Relaxed crystal structures

SrSe2O5 (P-1), relaxed in r2SCAN+rVV10:
{"group": "P-1", "cell": {"a": 6.871, "b": 6.921, "c": 10.751, "alpha": 85.39, "beta": 81.88, "gamma": 79.7}, "sites": [["Sr", "2i", 0.1799, 0.1078, 0.2563], ["Sr", "2i", 0.3074, 0.1404, 0.6079], ["Se", "2i", 0.0807, 0.6651, 0.1182], ["Se", "2i", 0.1993, 0.6577, 0.4587], ["Se", "2i", 0.3792, 0.2337, 0.9355], ["Se", "2i", 0.3871, 0.6614, 0.7177], ["O", "2i", 0.0327, 0.2794, 0.4712], ["O", "2i", 0.0346, 0.7886, 0.251], ["O", "2i", 0.1645, 0.4075, 0.8797], ["O", "2i", 0.1888, 0.8362, 0.7395], ["O", "2i", 0.2008, 0.4471, 0.1621], ["O", "2i", 0.2622, 0.0656, 0.0174], ["O", "2i", 0.2911, 0.868, 0.4475], ["O", "2i", 0.3187, 0.5237, 0.5971], ["O", "2i", 0.4465, 0.2135, 0.3678], ["O", "2i", 0.4774, 0.1393, 0.798]]}

Ti(SeO3)2 (P-3), relaxed in r2SCAN+rVV10:
{"group": "P-3", "cell": {"a": 5.02, "c": 5.727}, "sites": [["Ti", "1a", 0, 0, 0], ["Se", "2d", "1/3", "2/3", 0.3214], ["O", "6g", 0.2869, 0.3393, 0.1968]]}

KV3O6(SeO3)2 (P63), relaxed in r2SCAN+rVV10:
{"group": "P6_3", "cell": {"a": 7.052, "c": 11.268}, "sites": [["K", "2b", "2/3", "1/3", 0.815], ["V", "6c", 0.2117, 0.3339, -0.0288], ["Se", "2a", 0, 0, 0.197], ["Se", "2b", "1/3", "2/3", 0.74], ["O", "6c", 0.1192, 0.2529, 0.1308], ["O", "6c", 0.2535, 0.1289, 0.9376], ["O", "6c", 0.4603, 0.5398, -0.0025], ["O", "6c", 0.1983, 0.4153, 0.8055]]}

SiO2 (C2/m), no spin, relaxed in r2SCAN+rVV10:
{"group": "C2/m", "cell": {"a": 9.13, "b": 5.262, "c": 7.22, "beta": 102.64}, "sites": [["Si", "4i", 0.3733, 0, 0.229], ["Si", "4i", 0.294, 0, 0.7716], ["O", "4i", 0.3348, 0, 0.0002], ["O", "4i", 0.553, 0, 0.3056], ["O", "8j", 0.3026, 0.2502, 0.3038]]}

In7Si8O16Se7 (P-6), relaxed in r2SCAN+rVV10:
{"group": "P-6", "cell": {"a": 10.508, "c": 16.096}, "sites": [["Si", "2h", "1/3", "2/3", 0.0999], ["Si", "2i", "2/3", "1/3", 0.0999], ["Si", "6l", 0.1512, 0.3339, 0.1002], ["Si", "6l", 0.3339, 0.1827, 0.1002], ["O", "1c", "1/3", "2/3", 0], ["O", "1e", "2/3", "1/3", 0], ["O", "3j", 0.1511, 0.3327, 0], ["O", "3j", 0.3327, 0.1814, 0], ["O", "6l", 0.2584, 0.0156, 0.1336], ["O", "6l", 0.7415, -0.0156, 0.1335], ["O", "6l", 0.2254, 0.5015, 0.1325], ["O", "6l", 0.7745, 0.4985, 0.1325], ["Se", "2g", 0, 0, 0.3301], ["Se", "6l", 0.4281, 0.142, 0.3337], ["Se", "6l", 0.5715, 0.8576, 0.3337], ["In", "2h", "1/3", "2/3", 0.4137], ["In", "6l", 0.7639, 0.8116, 0.4133], ["In", "6l", 0.9043, 0.5238, 0.4138]]}

Cr3Si11O16Se9 (P-3m1), relaxed in r2SCAN+rVV10:
{"group": "P-3m1", "cell": {"a": 10.588, "c": 14.133}, "sites": [["Si", "2d", "1/3", "2/3", 0.1117], ["Si", "2d", "1/3", "2/3", 0.884], ["Si", "6i", 0.8333, 0.1667, 0.1148], ["Si", "6i", 0.8332, 0.1668, 0.8867], ["O", "2d", "1/3", "2/3", -0.0022], ["O", "6i", 0.833, 0.167, 0.0008], ["O", "12j", 0.2499, -0.0004, 0.1511], ["O", "6i", 0.2503, 0.7497, 0.1495], ["O", "6i", 0.7501, 0.2499, 0.1532], ["Cr", "6h", 0.334, 0, 0.5], ["Si", "2c", 0, 0, 0.421], ["Si", "2d", "1/3", "2/3", 0.4221], ["Si", "2d", "1/3", "2/3", 0.5803], ["Se", "6i", 0.1203, 0.8797, 0.6171], ["Se", "6i", 0.4537, 0.5463, 0.6188], ["Se", "6i", 0.7869, 0.2131, 0.6167]]}

Cr3Si11O16Se9 (P-3m1), relaxed in r2SCAN:
{"group": "P-3m1", "cell": {"a": 10.609, "c": 14.686}, "sites": [["Si", "2d", "1/3", "2/3", 0.1086], ["Si", "2d", "1/3", "2/3", 0.8893], ["Si", "6i", 0.8333, 0.1667, 0.1101], ["Si", "6i", 0.8333, 0.1667, 0.8906], ["O", "2d", "1/3", "2/3", -0.001], ["O", "6i", 0.8331, 0.1669, 0.0003], ["O", "12j", 0.2499, -0.0002, 0.1454], ["O", "6i", 0.2502, 0.7498, 0.1447], ["O", "6i", 0.75, 0.25, 0.1464], ["Cr", "6h", 0.3336, 0, 0.5], ["Si", "2c", 0, 0, 0.424], ["Si", "2d", "1/3", "2/3", 0.4243], ["Si", "2d", "1/3", "2/3", 0.5764], ["Se", "6i", 0.12, 0.88, 0.6131], ["Se", "6i", 0.4533, 0.5467, 0.6138], ["Se", "6i", 0.7867, 0.2133, 0.613]]}

Cr3Si11O16Se9 (R-3m), relaxed in r2SCAN+rVV10:
{"group": "R-3m", "cell": {"a": 10.588, "c": 42.408}, "sites": [["Cr", "18f", 0.3327, 0, 0], ["Si", "6c", 0, 0, 0.0264], ["Si", "6c", 0, 0, 0.128], ["Si", "6c", 0, 0, 0.2039], ["Si", "6c", 0, 0, 0.307], ["Si", "6c", 0, 0, 0.3597], ["Si", "18h", 0.1666, 0.8334, 0.1284], ["Si", "18h", 0.1666, 0.8334, 0.2044], ["O", "6c", 0, 0, 0.1659], ["O", "18h", 0.0834, 0.9166, 0.1156], ["O", "18h", 0.083, 0.917, 0.2165], ["O", "18h", 0.1663, 0.8337, 0.1664], ["O", "36i", 0.0004, 0.2503, 0.4496], ["Se", "18h", 0.1205, 0.8795, 0.2944], ["Se", "18h", 0.1203, 0.8797, 0.6276], ["Se", "18h", 0.1202, 0.8798, 0.9605]]}

Cr3Si11O16Se9 (C2/m), relaxed in r2SCAN+rVV10:
{"group": "C2/m", "cell": {"a": 18.339, "b": 10.588, "c": 16.764, "beta": 122.5}, "sites": [["Si", "4i", 0.1394, 0, 0.1141], ["Si", "4i", 0.4718, 0, 0.1122], ["Si", "4i", 0.6399, 0, 0.1154], ["Si", "4i", 0.9727, 0, 0.114], ["Si", "8j", 0.223, 0.2499, 0.1149], ["Si", "8j", 0.389, 0.25, 0.1132], ["O", "4i", 0.0832, 0, 0.0002], ["O", "4i", 0.4161, 0, -0.0015], ["O", "8j", 0.1669, 0.2495, 0.0008], ["O", "8j", 0.3244, 0.2499, 0.151], ["O", "4i", 0.0745, 0, 0.1517], ["O", "4i", 0.5737, 0, 0.151], ["O", "8j", 0.1997, 0.1247, 0.1521], ["O", "8j", 0.4485, 0.1247, 0.1495], ["O", "8j", 0.6997, 0.1251, 0.1523], ["O", "8j", 0.949, 0.1252, 0.1508], ["Cr", "4h", 0, 0.334, 0.5], ["Cr", "8j", 0.167, 0.167, 0.5], ["Si", "4i", 0.9612, 0, 0.4211], ["Si", "4i", 0.2939, 0, 0.4197], ["Si", "4i", 0.6285, 0, 0.4222], ["Se", "4i", 0.0629, 0, 0.3829], ["Se", "4i", 0.3953, 0, 0.3812], ["Se", "4i", 0.7296, 0, 0.3835], ["Se", "8j", 0.8824, 0.1805, 0.383], ["Se", "8j", 0.2148, 0.1806, 0.3813], ["Se", "8j", 0.5493, 0.1803, 0.3834]]}
